Relaxed structures from a DFT study of AlMeCl2 adsorbed on Ir(111), with a quarter layer of O in fcc hollows (2×2)

They can include metastable forms and reference structures, such as a clean host or a free molecule. Learned potentials proposed many of the starting structures, and made any amorphous part.

A slab (AlCCl2H3Ir64O4), relaxed in r2SCAN+rVV10 with the first 32 atoms held:
75
Lattice="10.8437 0 0 -5.4218 9.3909 0 0 0 29" pbc="T T F"
Ir 0 1.565 5
Ir 2.711 1.565 5
Ir 5.422 1.565 5
Ir 8.133 1.565 5
Ir -1.355 3.913 5
Ir 1.355 3.913 5
Ir 4.066 3.913 5
Ir 6.777 3.913 5
Ir -2.711 6.261 5
Ir 0 6.261 5
Ir 2.711 6.261 5
Ir 5.422 6.261 5
Ir -4.066 8.608 5
Ir -1.355 8.608 5
Ir 1.355 8.608 5
Ir 4.066 8.608 5
Ir 1.355 0.783 7.213
Ir 4.066 0.783 7.213
Ir 6.777 0.783 7.213
Ir 9.488 0.783 7.213
Ir 0 3.13 7.213
Ir 2.711 3.13 7.213
Ir 5.422 3.13 7.213
Ir 8.133 3.13 7.213
Ir -1.355 5.478 7.213
Ir 1.355 5.478 7.213
Ir 4.066 5.478 7.213
Ir 6.777 5.478 7.213
Ir -2.711 7.826 7.213
Ir 0 7.826 7.213
Ir 2.711 7.826 7.213
Ir 5.422 7.826 7.213
Ir 1.35 2.34 9.421
Ir 4.072 2.348 9.382
Ir 6.786 2.341 9.403
Ir -1.352 2.354 9.375
Ir -2.704 4.694 9.38
Ir 0.002 4.694 9.383
Ir 2.718 4.693 9.376
Ir 5.423 4.692 9.382
Ir -4.06 7.043 9.383
Ir -1.348 7.042 9.399
Ir 4.068 7.049 9.408
Ir 1.358 7.051 9.406
Ir -5.412 9.384 9.372
Ir -2.706 9.385 9.385
Ir 0.011 9.383 9.399
Ir 2.707 9.385 9.392
Ir 0.048 1.594 11.597
Ir 2.66 1.598 11.643
Ir 5.465 1.616 11.625
Ir 8.088 1.611 11.564
Ir -1.352 3.903 11.564
Ir 1.362 3.859 11.64
Ir 4.068 3.912 11.559
Ir 6.778 3.858 11.631
Ir -2.656 6.291 11.636
Ir -0.063 6.288 11.632
Ir 2.77 6.268 11.625
Ir 5.373 6.287 11.64
Ir -1.366 8.54 11.634
Ir 4.087 8.541 11.58
Ir -4.071 8.614 11.556
Ir 1.376 8.618 11.634
O 4.072 0.783 12.835
O 1.354 5.483 12.843
O 6.779 5.475 12.841
O 9.453 0.748 12.955
Cl 1.476 8.697 14.065
Al 8.748 0.56 14.617
Cl 8.06 2.514 15.092
H 4.728 7.962 15.325
C 4.458 8.916 15.786
H 10.806 0.061 16.01
H 3.969 8.695 16.738

A slab (AlCCl2H3Ir64O4), relaxed in r2SCAN+rVV10 with the first 32 atoms held:
75
Lattice="10.8437 0 0 -5.4218 9.3909 0 0 0 29" pbc="T T F"
Ir 0 1.565 5
Ir 2.711 1.565 5
Ir 5.422 1.565 5
Ir 8.133 1.565 5
Ir -1.355 3.913 5
Ir 1.355 3.913 5
Ir 4.066 3.913 5
Ir 6.777 3.913 5
Ir -2.711 6.261 5
Ir 0 6.261 5
Ir 2.711 6.261 5
Ir 5.422 6.261 5
Ir -4.066 8.608 5
Ir -1.355 8.608 5
Ir 1.355 8.608 5
Ir 4.066 8.608 5
Ir 1.355 0.783 7.213
Ir 4.066 0.783 7.213
Ir 6.777 0.783 7.213
Ir 9.488 0.783 7.213
Ir 0 3.13 7.213
Ir 2.711 3.13 7.213
Ir 5.422 3.13 7.213
Ir 8.133 3.13 7.213
Ir -1.355 5.478 7.213
Ir 1.355 5.478 7.213
Ir 4.066 5.478 7.213
Ir 6.777 5.478 7.213
Ir -2.711 7.826 7.213
Ir 0 7.826 7.213
Ir 2.711 7.826 7.213
Ir 5.422 7.826 7.213
Ir -1.353 2.347 9.382
Ir 4.073 2.347 9.385
Ir 6.782 2.341 9.399
Ir 1.36 2.357 9.421
Ir -2.706 4.69 9.38
Ir -0.004 4.69 9.375
Ir 2.72 4.691 9.371
Ir 5.425 4.691 9.384
Ir -4.062 7.044 9.382
Ir -1.344 7.038 9.406
Ir 1.358 7.049 9.391
Ir 4.063 7.04 9.404
Ir -5.415 9.386 9.376
Ir -2.708 9.387 9.382
Ir 0.012 9.385 9.399
Ir 2.705 9.385 9.406
Ir 0.05 1.587 11.639
Ir 2.657 1.593 11.644
Ir 5.476 1.608 11.634
Ir 8.078 1.607 11.632
Ir 6.778 3.85 11.636
Ir -1.346 3.913 11.561
Ir 1.355 3.856 11.597
Ir 4.059 3.916 11.56
Ir -2.663 6.288 11.634
Ir -0.066 6.277 11.577
Ir 2.776 6.275 11.568
Ir 5.374 6.29 11.637
Ir -1.376 8.545 11.627
Ir -4.065 8.607 11.559
Ir 1.361 8.586 11.633
Ir 4.091 8.553 11.623
O 4.069 0.778 12.834
O 9.484 0.781 12.842
O 6.777 5.479 12.84
O 1.345 5.525 12.954
Cl 1.356 8.462 14.063
Al 1.518 6.234 14.617
Cl 3.549 5.872 15.119
H -0.916 6.029 15.28
C 0.033 5.757 15.751
H 0.012 4.68 15.941
H 0.074 6.26 16.72

A slab (AlCCl2H3Ir64O4), relaxed in r2SCAN+rVV10 with the first 32 atoms held:
75
Lattice="10.8437 0 0 -5.4218 9.3909 0 0 0 29" pbc="T T F"
Ir 0 1.565 5
Ir 2.711 1.565 5
Ir 5.422 1.565 5
Ir 8.133 1.565 5
Ir -1.355 3.913 5
Ir 1.355 3.913 5
Ir 4.066 3.913 5
Ir 6.777 3.913 5
Ir -2.711 6.261 5
Ir 0 6.261 5
Ir 2.711 6.261 5
Ir 5.422 6.261 5
Ir -4.066 8.608 5
Ir -1.355 8.608 5
Ir 1.355 8.608 5
Ir 4.066 8.608 5
Ir 1.355 0.783 7.213
Ir 4.066 0.783 7.213
Ir 6.777 0.783 7.213
Ir 9.488 0.783 7.213
Ir 0 3.13 7.213
Ir 2.711 3.13 7.213
Ir 5.422 3.13 7.213
Ir 8.133 3.13 7.213
Ir -1.355 5.478 7.213
Ir 1.355 5.478 7.213
Ir 4.066 5.478 7.213
Ir 6.777 5.478 7.213
Ir -2.711 7.826 7.213
Ir 0 7.826 7.213
Ir 2.711 7.826 7.213
Ir 5.422 7.826 7.213
Ir 1.358 2.344 9.405
Ir 4.068 2.346 9.38
Ir -1.346 2.363 9.422
Ir 6.787 2.353 9.412
Ir -2.705 4.686 9.373
Ir 0.001 4.69 9.399
Ir 2.713 4.69 9.379
Ir 5.413 4.686 9.372
Ir -4.069 7.048 9.379
Ir -1.357 7.038 9.4
Ir 1.363 7.047 9.374
Ir 4.08 7.04 9.411
Ir -5.401 9.386 9.412
Ir -2.712 9.389 9.399
Ir 0.011 9.387 9.371
Ir 2.719 9.39 9.379
Ir -2.658 6.292 11.512
Ir 0.058 1.598 11.646
Ir 2.659 1.599 11.637
Ir 5.47 1.581 11.634
Ir 8.083 1.59 11.639
Ir 6.757 3.84 11.579
Ir -1.375 3.947 11.644
Ir 1.362 3.856 11.636
Ir 4.07 3.911 11.551
Ir -0.017 6.311 11.609
Ir 2.756 6.289 11.634
Ir 5.356 6.279 11.573
Ir 4.065 8.55 11.638
Ir -4.039 8.571 11.645
Ir -1.314 8.569 11.607
Ir 1.368 8.613 11.557
O 9.487 0.779 12.849
O 4.069 0.782 12.852
O 1.359 5.482 12.851
O 6.696 5.429 12.961
Cl -1.552 4.508 14.138
Cl -3.651 8.137 14.146
Al -3.361 5.884 14.474
C 6.852 5.511 16.255
H 6.756 4.435 16.415
H 5.88 5.977 16.429
H -3.302 5.896 17.01

A slab (AlCCl2H3Ir64O4), relaxed in r2SCAN+rVV10 with the first 32 atoms held:
75
Lattice="10.8437 0 0 -5.4218 9.3909 0 0 0 29" pbc="T T F"
Ir 0 1.565 5
Ir 2.711 1.565 5
Ir 5.422 1.565 5
Ir 8.133 1.565 5
Ir -1.355 3.913 5
Ir 1.355 3.913 5
Ir 4.066 3.913 5
Ir 6.777 3.913 5
Ir -2.711 6.261 5
Ir 0 6.261 5
Ir 2.711 6.261 5
Ir 5.422 6.261 5
Ir -4.066 8.608 5
Ir -1.355 8.608 5
Ir 1.355 8.608 5
Ir 4.066 8.608 5
Ir 1.355 0.783 7.213
Ir 4.066 0.783 7.213
Ir 6.777 0.783 7.213
Ir 9.488 0.783 7.213
Ir 0 3.13 7.213
Ir 2.711 3.13 7.213
Ir 5.422 3.13 7.213
Ir 8.133 3.13 7.213
Ir -1.355 5.478 7.213
Ir 1.355 5.478 7.213
Ir 4.066 5.478 7.213
Ir 6.777 5.478 7.213
Ir -2.711 7.826 7.213
Ir 0 7.826 7.213
Ir 2.711 7.826 7.213
Ir 5.422 7.826 7.213
Ir -1.351 2.347 9.384
Ir 1.372 2.342 9.418
Ir 6.769 2.343 9.418
Ir 4.069 2.361 9.392
Ir -2.707 4.689 9.376
Ir 0.005 4.689 9.384
Ir 2.723 4.69 9.396
Ir 5.415 4.689 9.402
Ir -4.064 7.04 9.385
Ir 1.364 7.04 9.388
Ir 4.072 7.034 9.403
Ir -1.351 7.052 9.432
Ir -5.418 9.385 9.381
Ir -2.714 9.387 9.378
Ir 0.009 9.388 9.374
Ir 2.714 9.386 9.386
Ir 0.044 1.588 11.633
Ir 2.662 1.578 11.566
Ir 5.475 1.58 11.571
Ir 8.089 1.591 11.642
Ir -1.355 3.91 11.56
Ir 1.337 3.86 11.624
Ir 6.798 3.87 11.622
Ir -2.668 6.271 11.638
Ir -0.046 6.277 11.645
Ir 2.761 6.295 11.633
Ir 5.372 6.293 11.63
Ir 4.068 8.547 11.636
Ir -4.052 8.608 11.563
Ir -1.357 8.554 11.581
Ir 1.343 8.611 11.558
Ir 4.069 3.889 11.671
O 9.491 0.779 12.85
O 1.361 5.474 12.859
O 6.77 5.478 12.867
O 4.069 0.855 13.029
C 4.064 3.793 13.77
H 3.118 3.342 14.128
H 5 3.323 14.129
H 4.074 4.772 14.255
Al 4.042 1.541 14.638
Cl 2.199 1.309 15.585
Cl 5.838 1.291 15.665

A slab (AlCCl2H3Ir64O4), relaxed in r2SCAN+rVV10 with the first 32 atoms held:
75
Lattice="10.8437 0 0 -5.4218 9.3909 0 0 0 29" pbc="T T F"
Ir 0 1.565 5
Ir 2.711 1.565 5
Ir 5.422 1.565 5
Ir 8.133 1.565 5
Ir -1.355 3.913 5
Ir 1.355 3.913 5
Ir 4.066 3.913 5
Ir 6.777 3.913 5
Ir -2.711 6.261 5
Ir 0 6.261 5
Ir 2.711 6.261 5
Ir 5.422 6.261 5
Ir -4.066 8.608 5
Ir -1.355 8.608 5
Ir 1.355 8.608 5
Ir 4.066 8.608 5
Ir 1.355 0.783 7.213
Ir 4.066 0.783 7.213
Ir 6.777 0.783 7.213
Ir 9.488 0.783 7.213
Ir 0 3.13 7.213
Ir 2.711 3.13 7.213
Ir 5.422 3.13 7.213
Ir 8.133 3.13 7.213
Ir -1.355 5.478 7.213
Ir 1.355 5.478 7.213
Ir 4.066 5.478 7.213
Ir 6.777 5.478 7.213
Ir -2.711 7.826 7.213
Ir 0 7.826 7.213
Ir 2.711 7.826 7.213
Ir 5.422 7.826 7.213
Ir -1.354 2.35 9.377
Ir 1.353 2.348 9.402
Ir 4.083 2.345 9.402
Ir 6.779 2.34 9.426
Ir -2.702 4.694 9.377
Ir 0.002 4.697 9.382
Ir 2.718 4.694 9.373
Ir 5.427 4.692 9.38
Ir -4.059 7.043 9.383
Ir -1.346 7.023 9.386
Ir 1.359 7.047 9.4
Ir 4.071 7.044 9.398
Ir -5.413 9.386 9.381
Ir -2.706 9.389 9.379
Ir 0.013 9.382 9.434
Ir 2.702 9.386 9.406
Ir 2.683 1.575 11.545
Ir 4.063 3.9 11.55
Ir 0.044 1.596 11.631
Ir 5.424 1.615 11.614
Ir 8.117 1.611 11.621
Ir -1.35 3.914 11.564
Ir 1.354 3.854 11.626
Ir 6.796 3.889 11.611
Ir -2.667 6.285 11.631
Ir -0.065 6.268 11.625
Ir 2.786 6.277 11.62
Ir 5.38 6.291 11.634
Ir -4.026 8.628 11.559
Ir -1.38 8.591 11.591
Ir 1.363 8.606 11.639
Ir 4.093 8.552 11.624
O 1.371 5.482 12.833
O 9.497 0.771 12.86
O 6.773 5.492 12.87
O 5.14 1.548 13.733
Al -0.666 9.198 13.86
Cl 1.441 8.45 14.092
H 5.705 3.406 14.425
H 6.961 2.144 14.55
C 5.892 2.353 14.644
Cl -1.791 8.735 15.571
H 5.553 2.121 15.655

A slab (AlCCl2H3Ir64O4), relaxed in r2SCAN+rVV10 with the first 32 atoms held:
75
Lattice="10.8437 0 0 -5.4218 9.3909 0 0 0 29" pbc="T T F"
Ir 0 1.565 5
Ir 2.711 1.565 5
Ir 5.422 1.565 5
Ir 8.133 1.565 5
Ir -1.355 3.913 5
Ir 1.355 3.913 5
Ir 4.066 3.913 5
Ir 6.777 3.913 5
Ir -2.711 6.261 5
Ir 0 6.261 5
Ir 2.711 6.261 5
Ir 5.422 6.261 5
Ir -4.066 8.608 5
Ir -1.355 8.608 5
Ir 1.355 8.608 5
Ir 4.066 8.608 5
Ir 1.355 0.783 7.213
Ir 4.066 0.783 7.213
Ir 6.777 0.783 7.213
Ir 9.488 0.783 7.213
Ir 0 3.13 7.213
Ir 2.711 3.13 7.213
Ir 5.422 3.13 7.213
Ir 8.133 3.13 7.213
Ir -1.355 5.478 7.213
Ir 1.355 5.478 7.213
Ir 4.066 5.478 7.213
Ir 6.777 5.478 7.213
Ir -2.711 7.826 7.213
Ir 0 7.826 7.213
Ir 2.711 7.826 7.213
Ir 5.422 7.826 7.213
Ir -1.355 2.349 9.378
Ir 1.353 2.349 9.401
Ir 4.082 2.343 9.401
Ir 6.778 2.34 9.427
Ir -2.702 4.694 9.377
Ir 0.002 4.696 9.382
Ir 2.719 4.694 9.373
Ir 5.427 4.693 9.38
Ir -4.059 7.043 9.382
Ir -1.346 7.023 9.387
Ir 1.359 7.047 9.399
Ir 4.071 7.044 9.397
Ir -5.413 9.386 9.381
Ir -2.706 9.388 9.378
Ir 0.012 9.381 9.432
Ir 2.701 9.386 9.407
Ir 2.68 1.571 11.545
Ir 0.044 1.595 11.631
Ir 5.425 1.624 11.614
Ir 8.12 1.611 11.621
Ir -1.348 3.916 11.564
Ir 1.354 3.853 11.626
Ir 4.062 3.899 11.552
Ir 6.802 3.889 11.611
Ir -2.667 6.287 11.632
Ir -0.064 6.269 11.625
Ir 2.785 6.278 11.619
Ir 5.38 6.291 11.634
Ir -4.025 8.627 11.559
Ir -1.379 8.594 11.595
Ir 1.362 8.606 11.641
Ir 4.093 8.552 11.624
O 1.373 5.48 12.833
O 9.498 0.769 12.859
O 6.771 5.49 12.87
O 5.258 1.567 13.734
Al -0.643 9.244 13.856
H 4.162 3.298 14.087
Cl 1.43 8.43 14.093
C 4.994 2.721 14.522
H 5.885 3.349 14.557
H 4.71 2.397 15.526
Cl -1.824 8.876 15.555

A slab (AlCCl2H3Ir64O4), relaxed in rev-vdW-DF2 with the first 32 atoms held:
75
Lattice="10.9141 0 0 -5.4571 9.4519 0 0 0 29.1885" pbc="T T F"
Ir 0 1.575 5.033
Ir 2.729 1.575 5.033
Ir 5.457 1.575 5.033
Ir 8.186 1.575 5.033
Ir -1.364 3.938 5.033
Ir 1.364 3.938 5.033
Ir 4.092 3.938 5.033
Ir 6.821 3.938 5.033
Ir -2.729 6.302 5.033
Ir 0 6.302 5.033
Ir 2.729 6.302 5.033
Ir 5.457 6.302 5.033
Ir -4.092 8.664 5.033
Ir -1.364 8.664 5.033
Ir 1.364 8.664 5.033
Ir 4.092 8.664 5.033
Ir 1.364 0.788 7.26
Ir 4.092 0.788 7.26
Ir 6.821 0.788 7.26
Ir 9.55 0.788 7.26
Ir 0 3.15 7.26
Ir 2.729 3.15 7.26
Ir 5.457 3.15 7.26
Ir 8.186 3.15 7.26
Ir -1.364 5.514 7.26
Ir 1.364 5.514 7.26
Ir 4.092 5.514 7.26
Ir 6.821 5.514 7.26
Ir -2.729 7.877 7.26
Ir 0 7.877 7.26
Ir 2.729 7.877 7.26
Ir 5.457 7.877 7.26
Ir -1.362 2.368 9.437
Ir 4.097 2.363 9.443
Ir -2.723 4.726 9.442
Ir 0.002 4.725 9.444
Ir 2.734 4.724 9.437
Ir 5.458 4.724 9.444
Ir -4.088 7.088 9.445
Ir -5.449 9.446 9.434
Ir -2.724 9.447 9.446
Ir 1.359 2.356 9.488
Ir 6.829 2.357 9.47
Ir -1.357 7.088 9.466
Ir 1.366 7.098 9.468
Ir 4.094 7.095 9.475
Ir 0.011 9.445 9.461
Ir 2.724 9.447 9.453
Ir 8.145 1.62 11.638
Ir -1.361 3.928 11.638
Ir 4.094 3.938 11.634
Ir -4.098 8.67 11.631
Ir 0.045 1.603 11.669
Ir 2.684 1.606 11.716
Ir 5.493 1.624 11.697
Ir 1.371 3.89 11.712
Ir 6.821 3.889 11.704
Ir -2.678 6.33 11.709
Ir -0.059 6.325 11.704
Ir 2.783 6.305 11.697
Ir 5.412 6.324 11.714
Ir -1.376 8.603 11.706
Ir 4.113 8.601 11.652
Ir 1.384 8.674 11.708
O 4.098 0.786 12.932
O 1.362 5.518 12.938
O 6.824 5.511 12.935
O 9.511 0.75 13.047
Cl 1.483 8.749 14.149
Al 8.81 0.55 14.728
Cl 8.105 2.502 15.23
H 4.757 7.986 15.411
C 4.493 8.944 15.887
H 10.884 0.029 16.112
H 3.999 8.719 16.844

A slab (AlCCl2H3Ir64O4), relaxed in vdW-DF2 with the first 32 atoms held:
75
Lattice="11.2731 0 0 -5.6365 9.7628 0 0 0 30.1484" pbc="T T F"
Ir 0 1.627 5.198
Ir 2.818 1.627 5.198
Ir 5.637 1.627 5.198
Ir 8.455 1.627 5.198
Ir -1.409 4.068 5.198
Ir 1.409 4.068 5.198
Ir 4.227 4.068 5.198
Ir 7.045 4.068 5.198
Ir -2.818 6.509 5.198
Ir 0 6.509 5.198
Ir 2.818 6.509 5.198
Ir 5.637 6.509 5.198
Ir -4.227 8.949 5.198
Ir -1.409 8.949 5.198
Ir 1.409 8.949 5.198
Ir 4.227 8.949 5.198
Ir 1.409 0.814 7.499
Ir 4.227 0.814 7.499
Ir 7.045 0.814 7.499
Ir 9.864 0.814 7.499
Ir 0 3.254 7.499
Ir 2.818 3.254 7.499
Ir 5.637 3.254 7.499
Ir 8.455 3.254 7.499
Ir -1.409 5.695 7.499
Ir 1.409 5.695 7.499
Ir 4.227 5.695 7.499
Ir 7.045 5.695 7.499
Ir -2.818 8.136 7.499
Ir 0 8.136 7.499
Ir 2.818 8.136 7.499
Ir 5.637 8.136 7.499
Ir -1.408 2.446 9.737
Ir 4.229 2.44 9.745
Ir -2.811 4.88 9.74
Ir 0.002 4.882 9.746
Ir 2.825 4.878 9.739
Ir 5.635 4.879 9.743
Ir -4.222 7.32 9.744
Ir -5.626 9.756 9.733
Ir -2.812 9.759 9.747
Ir 1.399 2.435 9.79
Ir 7.051 2.436 9.764
Ir -1.405 7.324 9.77
Ir 1.41 7.332 9.775
Ir 4.226 7.33 9.771
Ir 0.013 9.755 9.765
Ir 2.814 9.761 9.753
Ir 8.372 1.705 12.03
Ir -1.405 4.056 12.009
Ir 4.227 4.064 12.002
Ir 4.257 8.843 12.041
Ir -4.231 8.954 12.003
Ir 0.074 1.669 12.088
Ir 2.709 1.681 12.128
Ir 5.725 1.704 12.101
Ir 1.402 3.959 12.126
Ir 7.051 3.98 12.111
Ir 2.923 6.543 12.102
Ir -2.734 6.556 12.117
Ir -0.108 6.559 12.11
Ir 5.554 6.558 12.118
Ir -1.42 8.836 12.112
Ir 1.437 8.962 12.085
O 4.232 0.825 13.226
O 1.414 5.697 13.234
O 7.038 5.691 13.264
O 9.807 0.775 13.396
Cl 1.637 9.095 14.668
Al 9.24 0.528 15.143
H 4.99 8.203 15.675
Cl 8.649 2.488 15.805
C 4.836 9.171 16.162
H -5.461 9.658 16.256
H 4.463 8.982 17.171

A slab (AlCCl2H3Ir64O4), relaxed in rev-vdW-DF2 with the first 32 atoms held:
75
Lattice="10.9141 0 0 -5.4571 9.4519 0 0 0 29.1885" pbc="T T F"
Ir 0 1.575 5.033
Ir 2.729 1.575 5.033
Ir 5.457 1.575 5.033
Ir 8.186 1.575 5.033
Ir -1.364 3.938 5.033
Ir 1.364 3.938 5.033
Ir 4.092 3.938 5.033
Ir 6.821 3.938 5.033
Ir -2.729 6.302 5.033
Ir 0 6.302 5.033
Ir 2.729 6.302 5.033
Ir 5.457 6.302 5.033
Ir -4.092 8.664 5.033
Ir -1.364 8.664 5.033
Ir 1.364 8.664 5.033
Ir 4.092 8.664 5.033
Ir 1.364 0.788 7.26
Ir 4.092 0.788 7.26
Ir 6.821 0.788 7.26
Ir 9.55 0.788 7.26
Ir 0 3.15 7.26
Ir 2.729 3.15 7.26
Ir 5.457 3.15 7.26
Ir 8.186 3.15 7.26
Ir -1.364 5.514 7.26
Ir 1.364 5.514 7.26
Ir 4.092 5.514 7.26
Ir 6.821 5.514 7.26
Ir -2.729 7.877 7.26
Ir 0 7.877 7.26
Ir 2.729 7.877 7.26
Ir 5.457 7.877 7.26
Ir 2.733 -0.001 9.439
Ir -1.364 2.364 9.44
Ir -2.722 4.725 9.44
Ir 0.002 4.727 9.442
Ir 2.734 4.725 9.434
Ir 5.461 4.724 9.441
Ir -4.086 7.089 9.444
Ir -5.449 9.447 9.442
Ir 1.36 2.365 9.466
Ir 4.109 2.359 9.462
Ir 6.822 2.356 9.491
Ir -1.356 7.069 9.453
Ir 1.367 7.094 9.46
Ir 4.097 7.09 9.463
Ir 0.012 9.445 9.495
Ir 2.718 9.447 9.467
Ir 2.702 1.584 11.622
Ir -1.36 3.94 11.639
Ir 4.089 3.925 11.623
Ir -4.053 8.684 11.634
Ir 0.039 1.605 11.703
Ir 5.458 1.626 11.691
Ir 8.175 1.618 11.693
Ir 1.362 3.885 11.698
Ir 6.839 3.918 11.682
Ir -2.687 6.324 11.703
Ir -0.058 6.304 11.696
Ir 2.797 6.314 11.692
Ir 5.417 6.33 11.708
Ir 4.119 8.612 11.696
Ir -1.39 8.65 11.666
Ir 1.369 8.662 11.711
O 1.382 5.517 12.929
O 9.559 0.774 12.952
O 6.816 5.529 12.959
O 5.162 1.554 13.827
Al -0.688 9.254 13.953
Cl 1.436 8.499 14.177
H 5.736 3.422 14.525
H 6.984 2.137 14.685
C 5.907 2.361 14.754
Cl -1.803 8.779 15.682
H 5.54 2.137 15.766

A slab (AlCCl2H3Ir64O4), relaxed in vdW-DF2 with the first 32 atoms held:
75
Lattice="11.2731 0 0 -5.6365 9.7628 0 0 0 30.1484" pbc="T T F"
Ir 0 1.627 5.198
Ir 2.818 1.627 5.198
Ir 5.637 1.627 5.198
Ir 8.455 1.627 5.198
Ir -1.409 4.068 5.198
Ir 1.409 4.068 5.198
Ir 4.227 4.068 5.198
Ir 7.045 4.068 5.198
Ir -2.818 6.509 5.198
Ir 0 6.509 5.198
Ir 2.818 6.509 5.198
Ir 5.637 6.509 5.198
Ir -4.227 8.949 5.198
Ir -1.409 8.949 5.198
Ir 1.409 8.949 5.198
Ir 4.227 8.949 5.198
Ir 1.409 0.814 7.499
Ir 4.227 0.814 7.499
Ir 7.045 0.814 7.499
Ir 9.864 0.814 7.499
Ir 0 3.254 7.499
Ir 2.818 3.254 7.499
Ir 5.637 3.254 7.499
Ir 8.455 3.254 7.499
Ir -1.409 5.695 7.499
Ir 1.409 5.695 7.499
Ir 4.227 5.695 7.499
Ir 7.045 5.695 7.499
Ir -2.818 8.136 7.499
Ir 0 8.136 7.499
Ir 2.818 8.136 7.499
Ir 5.637 8.136 7.499
Ir 9.859 2.442 9.744
Ir -2.811 4.878 9.742
Ir 2.825 4.883 9.735
Ir 5.641 4.882 9.741
Ir -4.22 7.322 9.744
Ir -5.628 9.758 9.742
Ir -2.81 9.761 9.738
Ir 1.397 2.447 9.765
Ir 4.242 2.439 9.759
Ir 7.039 2.434 9.802
Ir 0 4.886 9.75
Ir -1.405 7.3 9.751
Ir 1.412 7.325 9.764
Ir 4.231 7.327 9.768
Ir 0.013 9.749 9.798
Ir 2.808 9.759 9.775
Ir 2.786 1.637 11.992
Ir -1.398 4.073 12.01
Ir 4.219 4.054 11.993
Ir -4.173 8.977 12.008
Ir 0.095 1.677 12.114
Ir 5.637 1.692 12.075
Ir 8.383 1.714 12.104
Ir 1.414 3.944 12.104
Ir 7.066 4.01 12.088
Ir -2.744 6.573 12.115
Ir -0.127 6.555 12.095
Ir 2.949 6.556 12.097
Ir 5.571 6.561 12.114
Ir 4.263 8.848 12.104
Ir -1.429 8.942 12.089
Ir 1.414 8.949 12.075
O 1.424 5.705 13.198
O 9.865 0.804 13.254
O 7.039 5.712 13.299
O 5.263 1.568 14.295
Al -0.741 9.571 14.435
Cl 1.38 8.771 14.696
H 5.749 3.459 15.027
H 7.018 2.223 15.262
C 5.944 2.416 15.275
Cl -1.946 9.08 16.122
H 5.532 2.186 16.259

A slab (Ir64O4), relaxed in r2SCAN+rVV10 with the first 32 atoms held:
68
Lattice="10.8437 0 0 -5.4218 9.3909 0 0 0 25" pbc="T T F"
Ir 0 1.565 5
Ir 2.711 1.565 5
Ir 5.422 1.565 5
Ir 8.133 1.565 5
Ir -1.355 3.913 5
Ir 1.355 3.913 5
Ir 4.066 3.913 5
Ir 6.777 3.913 5
Ir -2.711 6.261 5
Ir 0 6.261 5
Ir 2.711 6.261 5
Ir 5.422 6.261 5
Ir -4.066 8.608 5
Ir -1.355 8.608 5
Ir 1.355 8.608 5
Ir 4.066 8.608 5
Ir 1.355 0.783 7.213
Ir 4.066 0.783 7.213
Ir 6.777 0.783 7.213
Ir 9.488 0.783 7.213
Ir 0 3.13 7.213
Ir 2.711 3.13 7.213
Ir 5.422 3.13 7.213
Ir 8.133 3.13 7.213
Ir -1.355 5.478 7.213
Ir 1.355 5.478 7.213
Ir 4.066 5.478 7.213
Ir 6.777 5.478 7.213
Ir -2.711 7.826 7.213
Ir 0 7.826 7.213
Ir 2.711 7.826 7.213
Ir 5.422 7.826 7.213
Ir 5.431 0.011 9.394
Ir -1.352 2.349 9.381
Ir 1.347 2.352 9.402
Ir 4.069 2.351 9.375
Ir 6.792 2.352 9.408
Ir 0.005 4.693 9.383
Ir 2.73 4.683 9.4
Ir 5.419 4.695 9.376
Ir 8.125 4.685 9.407
Ir -4.065 7.042 9.382
Ir -1.35 7.025 9.397
Ir 1.362 7.039 9.384
Ir 4.071 7.04 9.4
Ir -5.416 9.387 9.38
Ir -2.712 9.387 9.382
Ir 2.715 9.384 9.382
Ir 2.668 1.545 11.549
Ir -1.345 8.603 11.547
Ir 5.419 1.519 11.609
Ir 8.149 1.549 11.622
Ir 0.044 1.59 11.634
Ir 1.364 3.849 11.624
Ir -1.35 3.909 11.568
Ir 4.067 3.88 11.623
Ir -2.646 6.293 11.621
Ir -0.046 6.282 11.632
Ir 2.775 6.29 11.629
Ir 5.371 6.323 11.637
Ir -4.023 8.623 11.558
Ir 1.316 8.628 11.555
Ir 4.066 8.555 11.634
Ir 6.833 3.85 11.691
O 1.368 5.483 12.845
O 9.517 0.755 12.889
O 5.374 3.064 12.923
O 6.776 5.551 12.851
